Relaxed structures from a DFT study of interstitial Cu inside the layer in free-standing monolayer InSe

They can include metastable forms and reference structures, such as a clean host or a free molecule. Learned potentials proposed many of the starting structures, and made any amorphous part.

A slab (CuIn72Se72, charge +1), relaxed in rev-vdW-DF2:
145
Lattice="24.2958 0 0 -12.1479 21.0408 0 0 0 21" pbc="T T F"
Se 4.051 2.339 7.818
Se 8.102 2.339 7.8
Se 12.147 2.339 7.8
Se 16.198 2.338 7.818
Se 0.006 2.385 7.767
Se 20.243 2.384 7.767
Se -2.024 5.847 7.817
Se 6.077 5.847 7.8
Se 10.124 5.845 7.801
Se 14.172 5.847 7.8
Se 2.032 5.864 7.794
Se 18.217 5.863 7.795
Se 8.099 9.35 7.8
Se 12.149 9.35 7.8
Se -4.047 9.355 7.799
Se -0.001 9.356 7.799
Se 4.048 9.353 7.8
Se 16.2 9.353 7.799
Se 6.061 12.844 7.795
Se 14.186 12.845 7.795
Se -6.07 12.858 7.799
Se -2.024 12.859 7.8
Se 2.021 12.858 7.8
Se 10.124 12.858 7.818
Se 8.062 16.338 7.768
Se 12.186 16.338 7.767
Se -8.096 16.365 7.818
Se -4.046 16.362 7.8
Se -0.002 16.362 7.8
Se 4.048 16.364 7.817
Se -10.079 19.854 7.767
Se -6.054 19.869 7.795
Se -2.024 19.87 7.8
Se 2.007 19.868 7.795
Se 6.032 19.853 7.768
Se 10.125 19.872 8.123
In 8.112 0.005 9.094
In 12.137 0.005 9.094
In 0.22 0.127 9.097
In 20.03 0.126 9.098
In -2.024 3.516 9.096
In 2.042 3.545 9.092
In 6.089 3.516 9.095
In 10.124 3.511 9.094
In 14.16 3.515 9.095
In 18.207 3.544 9.092
In -4.056 7.027 9.094
In 0.008 7.028 9.094
In 4.061 7.022 9.094
In 8.103 7.012 9.094
In 12.146 7.012 9.093
In 16.188 7.022 9.094
In -6.072 10.521 9.092
In -2.024 10.525 9.093
In 2.024 10.521 9.093
In 6.073 10.508 9.094
In 10.124 10.504 9.095
In 14.175 10.508 9.094
In -8.09 14.014 9.095
In -4.046 14.026 9.093
In -0.003 14.026 9.093
In 4.042 14.014 9.095
In 8.074 13.995 9.093
In 12.173 13.995 9.092
In 10.124 17.283 9.098
In -10.115 17.53 9.097
In -6.057 17.534 9.095
In -2.024 17.533 9.093
In 2.01 17.534 9.095
In 6.067 17.53 9.097
In -8.057 21.037 9.092
In 4.009 21.036 9.092
Cu 10.125 19.874 10.502
In 8.112 0.006 11.901
In 12.137 0.006 11.901
In 0.216 0.125 11.906
In 20.033 0.124 11.906
In -2.024 3.516 11.903
In 2.042 3.545 11.905
In 6.089 3.515 11.901
In 10.124 3.511 11.902
In 14.16 3.515 11.901
In 18.207 3.544 11.905
In -4.056 7.027 11.9
In 0.009 7.028 11.9
In 4.061 7.022 11.901
In 8.103 7.012 11.902
In 12.146 7.012 11.902
In 16.187 7.022 11.901
In -6.073 10.521 11.9
In -2.024 10.525 11.9
In 2.025 10.521 11.901
In 6.073 10.508 11.901
In 10.124 10.505 11.901
In 14.174 10.508 11.901
In -8.09 14.014 11.901
In -4.046 14.026 11.9
In -0.003 14.026 11.9
In 4.042 14.014 11.901
In 8.074 13.995 11.906
In 12.173 13.996 11.906
In 10.124 17.287 11.906
In -10.115 17.53 11.904
In -6.058 17.535 11.901
In -2.024 17.534 11.901
In 2.01 17.534 11.901
In 6.066 17.53 11.904
In -8.057 21.037 11.905
In 4.01 21.036 11.906
Se 10.125 19.872 12.885
Se 4.051 2.339 13.179
Se 8.102 2.339 13.195
Se 12.147 2.339 13.195
Se 16.198 2.338 13.179
Se 0.007 2.385 13.233
Se 20.242 2.384 13.233
Se -2.024 5.849 13.179
Se 6.077 5.847 13.195
Se 10.124 5.845 13.194
Se 14.172 5.847 13.195
Se 2.032 5.864 13.201
Se 18.216 5.863 13.2
Se 8.099 9.349 13.195
Se 12.149 9.349 13.195
Se -4.047 9.356 13.194
Se -0.001 9.356 13.194
Se 4.048 9.353 13.195
Se 16.2 9.353 13.194
Se 6.061 12.843 13.202
Se 14.186 12.844 13.201
Se -6.069 12.858 13.194
Se -2.024 12.859 13.193
Se 2.021 12.858 13.194
Se 10.124 12.858 13.179
Se 8.062 16.337 13.233
Se 12.186 16.338 13.233
Se -8.095 16.364 13.179
Se -4.046 16.362 13.194
Se -0.002 16.362 13.194
Se 4.046 16.363 13.181
Se -10.079 19.854 13.233
Se -6.054 19.869 13.201
Se -2.024 19.87 13.195
Se 2.006 19.868 13.201
Se 6.032 19.853 13.233

A slab (CuIn72Se72, net moment 1 μB), relaxed in rev-vdW-DF2:
145
Lattice="24.2958 0 0 -12.1479 21.0408 0 0 0 21" pbc="T T F"
Se 4.052 2.34 7.82
Se 8.104 2.341 7.802
Se 12.149 2.341 7.802
Se 16.2 2.34 7.822
Se 0.008 2.393 7.764
Se 20.244 2.393 7.765
Se 6.079 5.848 7.802
Se 10.126 5.846 7.803
Se 14.174 5.848 7.802
Se -2.021 5.852 7.82
Se 2.035 5.866 7.797
Se 18.219 5.867 7.796
Se -4.045 9.358 7.802
Se 0.002 9.358 7.802
Se 4.05 9.354 7.802
Se 8.101 9.35 7.802
Se 12.152 9.351 7.802
Se 16.203 9.354 7.801
Se 6.062 12.843 7.796
Se 14.19 12.843 7.795
Se -6.066 12.858 7.801
Se -2.022 12.859 7.801
Se 2.021 12.858 7.801
Se 10.126 12.86 7.821
Se 8.055 16.334 7.763
Se 12.194 16.335 7.762
Se -8.091 16.365 7.818
Se -4.043 16.363 7.801
Se -0.002 16.362 7.801
Se 4.046 16.363 7.817
Se -10.073 19.853 7.765
Se -6.05 19.87 7.795
Se -2.021 19.871 7.801
Se 2.006 19.869 7.796
Se 6.028 19.852 7.765
Se 10.124 19.872 8.126
In 8.114 0.007 9.094
In 12.139 0.007 9.094
In 0.219 0.129 9.094
In 20.03 0.128 9.094
In -2.022 3.518 9.097
In 2.041 3.546 9.093
In 6.089 3.516 9.095
In 10.126 3.512 9.094
In 14.163 3.516 9.096
In 18.211 3.547 9.094
In -4.054 7.029 9.096
In 0.011 7.029 9.096
In 4.063 7.023 9.096
In 8.104 7.014 9.094
In 12.148 7.014 9.094
In 16.191 7.023 9.095
In -6.07 10.523 9.094
In -2.022 10.526 9.095
In 2.027 10.522 9.095
In 6.075 10.509 9.095
In 10.127 10.507 9.095
In 14.178 10.51 9.094
In -8.088 14.016 9.094
In -4.043 14.027 9.094
In -0.002 14.026 9.094
In 4.043 14.015 9.095
In 8.074 13.997 9.092
In 12.178 13.998 9.092
In 10.125 17.279 9.09
In -10.114 17.531 9.095
In -6.055 17.536 9.094
In -2.022 17.535 9.094
In 2.01 17.535 9.095
In 6.067 17.531 9.095
In -8.056 21.035 9.093
In 4.012 21.035 9.093
Cu 10.125 19.868 10.504
In 8.114 0.007 11.902
In 12.139 0.007 11.903
In 0.22 0.123 11.91
In 20.028 0.127 11.908
In -2.022 3.516 11.906
In 2.041 3.546 11.909
In 6.089 3.516 11.903
In 10.126 3.512 11.904
In 14.163 3.516 11.903
In 18.212 3.547 11.909
In -4.053 7.029 11.904
In 0.011 7.029 11.904
In 4.063 7.023 11.904
In 8.104 7.014 11.904
In 12.148 7.014 11.904
In 16.191 7.023 11.904
In -6.07 10.523 11.903
In -2.022 10.526 11.903
In 2.027 10.522 11.904
In 6.075 10.509 11.903
In 10.127 10.507 11.902
In 14.178 10.51 11.903
In -8.088 14.016 11.902
In -4.043 14.027 11.902
In -0.001 14.026 11.903
In 4.043 14.015 11.903
In 8.075 13.999 11.908
In 12.178 13.999 11.908
In 10.126 17.283 11.907
In -10.114 17.531 11.905
In -6.055 17.536 11.902
In -2.022 17.535 11.903
In 2.011 17.535 11.903
In 6.068 17.531 11.905
In -8.056 21.035 11.908
In 4.011 21.035 11.909
Se 10.123 19.874 12.88
Se 4.053 2.34 13.18
Se 8.104 2.34 13.196
Se 12.148 2.341 13.196
Se 16.199 2.34 13.179
Se 0.008 2.39 13.236
Se 20.243 2.392 13.238
Se 6.079 5.848 13.196
Se 10.126 5.846 13.195
Se 14.173 5.849 13.196
Se -2.021 5.852 13.182
Se 2.035 5.866 13.204
Se 18.218 5.868 13.204
Se -4.045 9.359 13.197
Se 0.002 9.358 13.197
Se 4.051 9.354 13.197
Se 8.102 9.351 13.196
Se 12.152 9.351 13.196
Se 16.202 9.355 13.197
Se 6.062 12.844 13.202
Se 14.19 12.844 13.202
Se -6.066 12.859 13.195
Se -2.023 12.86 13.196
Se 2.021 12.858 13.196
Se 10.126 12.859 13.178
Se 8.058 16.336 13.236
Se 12.193 16.336 13.237
Se -8.091 16.365 13.179
Se -4.043 16.363 13.195
Se -0.002 16.363 13.196
Se 4.046 16.363 13.181
Se -10.071 19.852 13.238
Se -6.049 19.87 13.202
Se -2.022 19.871 13.196
Se 2.005 19.869 13.203
Se 6.026 19.852 13.238

A slab (CuIn72Se72, charge -1), relaxed in r2SCAN+rVV10:
145
Lattice="24.0428 0 0 -12.0214 20.8217 0 0 0 21" pbc="T T F"
Se 9.79 19.533 7.531
Se 16.019 2.319 7.934
Se 5.985 12.691 7.94
Se 10.017 12.713 7.934
Se 7.969 16.144 7.901
Se 3.96 16.167 7.922
Se 1.962 19.659 7.94
Se 5.944 19.651 7.901
Se 0.005 2.313 7.969
Se 7.992 2.307 8.021
Se 12.006 2.316 7.971
Se 20.053 2.311 7.962
Se 1.994 5.727 8.028
Se -1.99 5.773 8.015
Se 5.994 5.767 8.021
Se 10.006 5.777 7.985
Se 14.021 5.786 7.959
Se 18.039 5.783 7.955
Se -4.007 9.249 7.971
Se -0.005 9.228 8.003
Se 3.992 9.218 8
Se 8.008 9.239 7.971
Se 12.022 9.25 7.959
Se 16.03 9.255 7.964
Se -6.015 12.726 7.971
Se -2.016 12.717 7.977
Se 1.982 12.701 7.969
Se 14.028 12.73 7.955
Se -8.017 16.211 8.015
Se -4.032 16.204 8.003
Se -0.031 16.187 7.969
Se 12.028 16.21 7.962
Se -10.014 19.669 7.968
Se -6.064 19.684 8.028
Se -2.042 19.669 7.999
Se 3.976 2.295 8.136
In 11.776 20.679 8.98
In 9.968 17.42 9.114
In 8.048 20.744 9.114
In 12.002 -0.002 9.242
In 14.025 3.468 9.228
In 18.037 3.454 9.216
In 12.019 6.939 9.24
In 16.036 6.935 9.231
In -6.008 10.412 9.242
In 5.999 10.394 9.241
In 10.016 10.412 9.228
In 14.024 10.42 9.231
In -0.012 13.874 9.245
In 3.995 13.867 9.219
In 7.997 13.858 9.198
In 12.01 13.893 9.216
In 1.985 17.347 9.219
In 5.982 17.335 9.163
In 3.979 20.818 9.198
In -1.982 3.435 9.278
In 6.005 3.467 9.329
In 10.007 3.463 9.265
In -4.004 6.932 9.251
In 0.022 6.91 9.295
In 3.97 6.902 9.291
In 8.003 6.935 9.265
In -2.008 10.402 9.255
In 1.995 10.395 9.263
In -8.019 13.888 9.251
In -4.017 13.882 9.254
In -10.037 17.388 9.278
In -6.026 17.385 9.295
In -2.021 17.352 9.263
In -4.058 20.809 9.291
In 1.95 3.397 9.425
In -8.104 20.811 9.423
Cu 10.823 20.126 11.225
In 1.084 0.627 11.581
In 6.008 17.35 11.944
In 10.018 17.414 11.937
In 8.07 20.79 11.936
In 12.049 0.002 12.024
In 16.034 0.005 11.977
In 10.033 3.471 12.049
In 14.043 3.471 12.013
In 18.054 3.464 11.996
In -3.995 6.938 12.032
In 12.03 6.945 12.024
In 16.042 6.938 12.016
In 8.022 6.952 12.049
In -6.005 10.414 12.026
In -2.007 10.416 12.038
In 2.008 10.419 12.048
In 6.026 10.433 12.023
In 10.028 10.426 12.013
In 14.029 10.424 12.016
In -8.01 13.893 12.032
In -4.005 13.876 12.038
In 0.002 13.882 12.03
In 4.013 13.886 12.005
In 8.021 13.882 11.977
In 12.027 13.903 11.996
In -1.994 17.351 12.048
In 2.011 17.354 12.005
In -1.914 3.428 12.064
In 6.038 3.485 12.106
In 0.017 6.951 12.087
In 4.018 6.974 12.079
In -10.01 17.45 12.064
In -5.993 17.361 12.086
In -3.972 20.814 12.079
In 2.01 3.622 12.208
In -7.88 20.751 12.206
Se 20.045 2.272 13.231
Se 8.022 16.208 13.202
Se 11.991 16.223 13.231
Se 6.027 19.666 13.202
Se 12.051 2.315 13.303
Se 16.046 2.308 13.274
Se -2.01 5.785 13.311
Se 10.036 5.794 13.314
Se 14.036 5.785 13.291
Se 18.036 5.772 13.291
Se -4.011 9.256 13.309
Se -0.005 9.288 13.33
Se 4.034 9.306 13.325
Se 8.031 9.278 13.303
Se 12.028 9.263 13.291
Se 16.028 9.253 13.29
Se -6.011 12.72 13.31
Se -1.998 12.728 13.313
Se 2.015 12.743 13.302
Se 6.024 12.75 13.285
Se 10.022 12.742 13.274
Se 14.016 12.733 13.291
Se -8.017 16.189 13.31
Se -3.98 16.173 13.329
Se 0.022 16.195 13.302
Se 4.023 16.204 13.265
Se -1.945 19.662 13.325
Se 2.032 19.664 13.284
Se 10.012 19.661 13.32
Se 4.048 2.337 13.371
Se 8.057 2.314 13.355
Se 0.03 2.399 13.45
Se 6.033 5.82 13.354
Se -9.929 19.648 13.449
Se 2.036 5.945 13.469
Se -5.856 19.613 13.468

A slab (CuIn72Se72, charge -1), relaxed in rev-vdW-DF2:
145
Lattice="24.2958 0 0 -12.1479 21.0408 0 0 0 21" pbc="T T F"
Se 9.871 19.726 7.493
Se 12.131 2.34 7.941
Se 16.188 2.343 7.903
Se 20.269 2.337 7.933
Se 14.169 5.847 7.929
Se 18.229 5.843 7.925
Se -4.05 9.345 7.941
Se 8.092 9.336 7.941
Se 12.148 9.347 7.929
Se 16.198 9.352 7.933
Se 2.001 12.833 7.938
Se 6.046 12.822 7.907
Se 10.123 12.848 7.903
Se -6.08 12.861 7.941
Se -2.039 12.85 7.946
Se 14.175 12.865 7.925
Se 3.998 16.336 7.89
Se 8.046 16.307 7.859
Se -0.034 16.357 7.938
Se 12.159 16.385 7.933
Se 1.979 19.866 7.907
Se 5.997 19.855 7.859
Se 0.014 2.337 7.954
Se 8.074 2.332 7.994
Se -2.01 5.828 7.992
Se 2.014 5.786 8.012
Se 6.057 5.826 7.994
Se 10.111 5.838 7.956
Se -0.005 9.324 7.974
Se 4.032 9.315 7.968
Se -8.106 16.386 7.992
Se -4.076 16.374 7.973
Se -10.117 19.884 7.953
Se -6.129 19.892 8.012
Se -2.064 19.875 7.968
Se 4.014 2.317 8.12
In 11.88 20.885 8.959
In 6.043 17.516 9.139
In 10.063 17.592 9.092
In 8.118 20.959 9.092
In 14.174 3.504 9.211
In 18.23 3.49 9.198
In 12.146 7.012 9.224
In 16.205 7.008 9.214
In 20.25 7.003 9.236
In -6.072 10.521 9.225
In -2.03 10.511 9.238
In 2.015 10.504 9.247
In 6.061 10.503 9.225
In 10.121 10.523 9.211
In 14.171 10.53 9.214
In -4.061 14.027 9.238
In -0.013 14.02 9.228
In 4.035 14.011 9.201
In 8.078 14.004 9.178
In 12.137 14.043 9.198
In 16.19 14.035 9.236
In -2.044 17.534 9.247
In 2.004 17.53 9.2
In -0.021 21.038 9.225
In 4.019 21.035 9.178
In -1.998 3.465 9.275
In 6.066 3.502 9.319
In 10.112 3.501 9.251
In 0.018 6.985 9.284
In 4.015 6.979 9.277
In 8.088 7.007 9.251
In -10.146 17.578 9.275
In -6.089 17.564 9.283
In -4.096 21.029 9.277
In 1.972 3.44 9.427
In -8.182 21.027 9.426
Cu 10.962 20.353 11.239
In 1.109 0.642 11.608
In 6.071 17.533 11.943
In 10.118 17.595 11.934
In 8.15 21.005 11.933
In 12.177 0.001 12.028
In 16.203 0.004 11.979
In 14.191 3.507 12.017
In 18.246 3.499 12.001
In -4.038 7.013 12.039
In 12.157 7.019 12.029
In 16.211 7.01 12.02
In -6.069 10.523 12.031
In -2.029 10.527 12.044
In 6.089 10.545 12.028
In 10.132 10.536 12.017
In 14.176 10.534 12.02
In -8.094 14.037 12.039
In -4.046 14.02 12.044
In 0.002 14.028 12.034
In 4.055 14.032 12.007
In 8.104 14.029 11.979
In 12.154 14.052 12.001
In 2.032 17.537 12.007
In -1.93 3.465 12.085
In 6.098 3.52 12.117
In 10.138 3.508 12.057
In 0.009 7.033 12.096
In 8.107 7.025 12.057
In 4.066 7.057 12.085
In 2.028 10.53 12.054
In -6.053 17.532 12.096
In -2.014 17.532 12.054
In -10.112 17.637 12.085
In -4.004 21.034 12.085
In 2.021 3.671 12.24
In -7.959 20.956 12.239
Se 8.103 16.378 13.219
Se 6.088 19.87 13.219
Se 12.178 2.339 13.322
Se 16.215 2.33 13.29
Se 20.255 2.29 13.25
Se 14.183 5.845 13.31
Se 18.225 5.831 13.31
Se -2.036 5.851 13.337
Se 10.142 5.855 13.335
Se -4.055 9.356 13.329
Se 4.077 9.41 13.347
Se 8.114 9.377 13.322
Se 12.153 9.361 13.31
Se 16.196 9.351 13.308
Se -6.073 12.852 13.33
Se -2.018 12.862 13.333
Se 2.036 12.879 13.321
Se 6.087 12.886 13.302
Se 10.126 12.877 13.29
Se 14.163 12.867 13.31
Se -8.099 16.352 13.337
Se 0.024 16.365 13.321
Se 4.066 16.375 13.279
Se 12.11 16.396 13.251
Se -1.961 19.867 13.347
Se 2.055 19.87 13.302
Se 10.114 19.867 13.333
Se 8.142 2.338 13.377
Se 4.087 2.359 13.398
Se 6.095 5.882 13.377
Se -0.007 9.392 13.353
Se -4.018 16.34 13.353
Se 0.028 2.452 13.507
Se 2.059 6.023 13.489
Se -10.012 19.839 13.506
Se -5.903 19.813 13.489
